Relaxed crystal structures

RbV2Se4 (Pnnm), relaxed in r2SCAN+rVV10:
{"group": "Pnnm", "cell": {"a": 5.899, "b": 17.146, "c": 3.463}, "sites": [["Rb", "2a", 0, 0, 0], ["V", "4g", 0.01, 0.2497, 0], ["Se", "4g", 0.3413, 0.34, 0], ["Se", "4g", 0.3457, 0.1591, 0]]}

FeV2Se4 (C2/m), relaxed in r2SCAN+rVV10:
{"group": "I2/m", "cell": {"a": 6.356, "b": 3.639, "c": 11.493, "beta": 91.05}, "sites": [["Fe", "2a", 0, 0, 0], ["V", "4i", 0.9648, 0, 0.2513], ["Se", "4i", 0.3351, 0, 0.3662], ["Se", "4i", 0.3396, 0, 0.8859]]}

BaFe2Se4 (I4/m), relaxed in r2SCAN+rVV10:
{"group": "I4/m", "cell": {"a": 8.002, "c": 5.515}, "sites": [["Ba", "2a", 0, 0, 0], ["Fe", "4d", 0, 0.5, 0.25], ["Se", "8h", 0.6228, 0.2028, 0]]}

ZnFe2Se4 (I-4), relaxed in r2SCAN+rVV10:
{"group": "I-4", "cell": {"a": 5.509, "c": 10.701}, "sites": [["Zn", "2a", 0, 0, 0], ["Fe", "2b", 0, 0, 0.5], ["Fe", "2c", 0, 0.5, 0.25], ["Se", "8g", 0.2631, 0.2502, 0.132]]}

ZnFe2Se4 (I-4), relaxed in HSE06:
{"group": "I-4", "cell": {"a": 5.61, "c": 10.89}, "sites": [["Zn", "2a", 0, 0, 0], ["Fe", "2b", 0, 0, 0.5], ["Fe", "2c", 0, 0.5, 0.25], ["Se", "8g", 0.2587, 0.2545, 0.1299]]}

MgFe2Se4 (I-4), relaxed in r2SCAN+rVV10:
{"group": "I-4", "cell": {"a": 5.678, "c": 10.667}, "sites": [["Mg", "2a", 0, 0, 0], ["Fe", "2b", 0, 0, 0.5], ["Fe", "2c", 0, 0.5, 0.25], ["Se", "8g", 0.2671, 0.2652, 0.1345]]}

Fe2SiSe4 (Pnma), relaxed in r2SCAN+rVV10:
{"group": "Pnma", "cell": {"a": 12.894, "b": 7.453, "c": 6.098}, "sites": [["Fe", "4a", 0, 0, 0], ["Fe", "4c", 0.2297, 0.25, 0.5093], ["Si", "4c", 0.4131, 0.25, 0.0914], ["Se", "4c", 0.4082, 0.25, 0.7197], ["Se", "4c", 0.5757, 0.25, 0.2448], ["Se", "8d", 0.3325, 0.0095, 0.253]]}

BaFe2Se4 (I-4), relaxed in r2SCAN+rVV10:
{"group": "I-4", "cell": {"a": 6.916, "c": 8.49}, "sites": [["Ba", "2a", 0, 0, 0], ["Fe", "2b", 0, 0, 0.5], ["Fe", "2c", 0, 0.5, 0.25], ["Se", "8g", 0.2769, 0.3288, 0.1559]]}

BeFe2Se4 (I-4), relaxed in r2SCAN+rVV10:
{"group": "I-4", "cell": {"a": 5.343, "c": 10.59}, "sites": [["Be", "2a", 0, 0, 0], ["Fe", "2b", 0, 0, 0.5], ["Fe", "2c", 0, 0.5, 0.25], ["Se", "8g", 0.2489, 0.2316, 0.1247]]}

SrFe2Se4 (Ama2), relaxed in r2SCAN+rVV10:
{"group": "Ama2", "cell": {"a": 10.799, "b": 10.673, "c": 6.281}, "sites": [["Sr", "4a", 0, 0, 0], ["Fe", "4b", 0.25, 0.7265, 0.0114], ["Fe", "4b", 0.25, 0.8544, 0.4057], ["Se", "4b", 0.25, 0.9001, 0.7711], ["Se", "4b", 0.25, 0.0621, 0.265], ["Se", "8c", 0.0791, 0.7512, 0.246]]}

Mn2SiSe4 (Pnma), relaxed in r2SCAN+rVV10:
{"group": "Pnma", "cell": {"a": 13.188, "b": 7.698, "c": 6.216}, "sites": [["Mn", "4a", 0, 0, 0], ["Mn", "4c", 0.2312, 0.25, 0.5086], ["Si", "4c", 0.4115, 0.25, 0.0947], ["Se", "4c", 0.408, 0.25, 0.7327], ["Se", "4c", 0.5708, 0.25, 0.2428], ["Se", "8d", 0.3316, 0.0177, 0.2518]]}

CdFe2Se4 (I-4), relaxed in r2SCAN+rVV10:
{"group": "I-4", "cell": {"a": 5.722, "c": 10.668}, "sites": [["Cd", "2a", 0, 0, 0], ["Fe", "2b", 0, 0, 0.5], ["Fe", "2c", 0, 0.5, 0.25], ["Se", "8g", 0.2726, 0.27, 0.1377]]}

HgFe2Se4 (I-4), relaxed in r2SCAN+rVV10:
{"group": "I-4", "cell": {"a": 5.715, "c": 10.678}, "sites": [["Hg", "2a", 0, 0, 0], ["Fe", "2b", 0, 0, 0.5], ["Fe", "2c", 0, 0.5, 0.25], ["Se", "8g", 0.2752, 0.2703, 0.139]]}

HgFe2Se4 (I-42m), relaxed in r2SCAN+rVV10:
{"group": "I-42m", "cell": {"a": 5.502, "c": 11.238}, "sites": [["Hg", "2a", 0, 0, 0], ["Fe", "4d", 0, 0.5, 0.25], ["Se", "8i", 0.2832, 0.2832, 0.1307]]}

HgFe2Se4 (Pc), relaxed in r2SCAN+rVV10:
{"group": "Pn", "cell": {"a": 7.929, "b": 6.702, "c": 6.515, "beta": 90.31}, "sites": [["Hg", "2a", 0, 0.1636, 0], ["Fe", "2a", 0.4967, 0.1809, -0.0094], ["Fe", "2a", 0.2465, 0.6703, -0.0129], ["Se", "2a", 0.0012, 0.1618, 0.4052], ["Se", "2a", 0.4891, 0.2083, 0.3517], ["Se", "2a", 0.2281, 0.6476, 0.348], ["Se", "2a", 0.7655, 0.651, 0.3378]]}

HgFe2Se4 (Fd-3m), relaxed in r2SCAN+rVV10:
{"group": "Fd-3m", "origin": 2, "cell": {"a": 10.852}, "sites": [["Hg", "8a", 0.125, 0.125, 0.125], ["Fe", "16d", 0.5, 0.5, 0.5], ["Se", "32e", 0.2644, 0.2644, 0.2644]]}
